Relaxed crystal structures

Sr2HfO4 (P42/ncm), relaxed in r2SCAN0:
{"group": "P4_2/ncm", "origin": 2, "cell": {"a": 5.799, "c": 12.526}, "sites": [["Sr", "8i", 0.0139, 0.0139, 0.1484], ["Hf", "4c", 0, 0, 0.5], ["O", "4a", 0.75, 0.25, 0], ["O", "4e", 0.25, 0.25, 0.4737], ["O", "8i", 0.0441, 0.0441, 0.6635]]}

CdAl2O4 (Fd-3m), relaxed in r2SCAN0:
{"group": "Fd-3m", "origin": 2, "cell": {"a": 8.321}, "sites": [["Cd", "8a", 0.125, 0.125, 0.125], ["Al", "16d", 0.5, 0.5, 0.5], ["O", "32e", 0.2701, 0.2701, 0.2701]]}

Ba2SnO4 (I4/mmm), relaxed in r2SCAN0:
{"group": "I4/mmm", "cell": {"a": 4.126, "c": 13.268}, "sites": [["Ba", "4e", 0, 0, 0.3538], ["Sn", "2a", 0, 0, 0], ["O", "4c", 0, 0.5, 0], ["O", "4e", 0, 0, 0.1544]]}

MgAl2O4 (Fd-3m), relaxed in r2SCAN0:
{"group": "Fd-3m", "origin": 2, "cell": {"a": 8.031}, "sites": [["Mg", "8a", 0.125, 0.125, 0.125], ["Al", "16d", 0.5, 0.5, 0.5], ["O", "32e", 0.2636, 0.2636, 0.2636]]}

SrAu2O4 (I41/a), relaxed in r2SCAN0:
{"group": "I4_1/a", "origin": 2, "cell": {"a": 6.184, "c": 10.091}, "sites": [["Sr", "4a", 0, 0.25, 0.125], ["Au", "8d", 0, 0, 0.5], ["O", "16f", 0.1503, 0.4722, 0.3274]]}

Au2O3 (Fdd2), no spin, relaxed in r2SCAN0:
{"group": "Fdd2", "cell": {"a": 12.759, "b": 10.478, "c": 3.866}, "sites": [["Au", "16b", 0.0454, 0.1332, 0], ["O", "16b", 0.0815, 0.2708, 0.3588], ["O", "8a", 0, 0, 0.6891]]}

PdB2O4 (I-42d), relaxed in r2SCAN0:
{"group": "I-42d", "cell": {"a": 11.609, "c": 5.675}, "sites": [["Pd", "4a", 0, 0, 0], ["Pd", "8d", 0.4197, 0.25, 0.125], ["B", "8d", 0.9993, 0.25, 0.125], ["B", "16e", 0.1485, 0.6847, 0.4464], ["O", "8d", 0.2491, 0.25, 0.125], ["O", "8d", 0.589, 0.25, 0.125], ["O", "16e", 0.0693, 0.6622, 0.2487], ["O", "16e", 0.0739, 0.1877, 0.2917]]}

CdAl2O4 (R-3), relaxed in r2SCAN0:
{"group": "R-3", "cell": {"a": 14.17, "c": 9.53}, "sites": [["Cd", "18f", 0.2054, 0.1837, 0.246], ["Al", "18f", 0.0198, 0.2166, 0.0836], ["Al", "18f", 0.0091, 0.2076, 0.417], ["O", "18f", 0.0549, 0.1923, 0.2513], ["O", "18f", 0.3439, 0.3472, 0.2509], ["O", "18f", 0.2148, 0.1195, 0.4489], ["O", "18f", 0.2198, 0.112, 0.0481]]}

ZnAl2O4 (R-3), relaxed in r2SCAN0:
{"group": "R-3", "cell": {"a": 13.751, "c": 9.181}, "sites": [["Zn", "18f", 0.2115, 0.1898, 0.2487], ["Al", "18f", 0.0203, 0.2149, 0.0832], ["Al", "18f", 0.016, 0.2107, 0.4167], ["O", "18f", 0.0761, 0.2046, 0.2507], ["O", "18f", 0.3393, 0.3414, 0.2505], ["O", "18f", 0.2116, 0.1186, 0.4319], ["O", "18f", 0.2142, 0.1159, 0.0675]]}
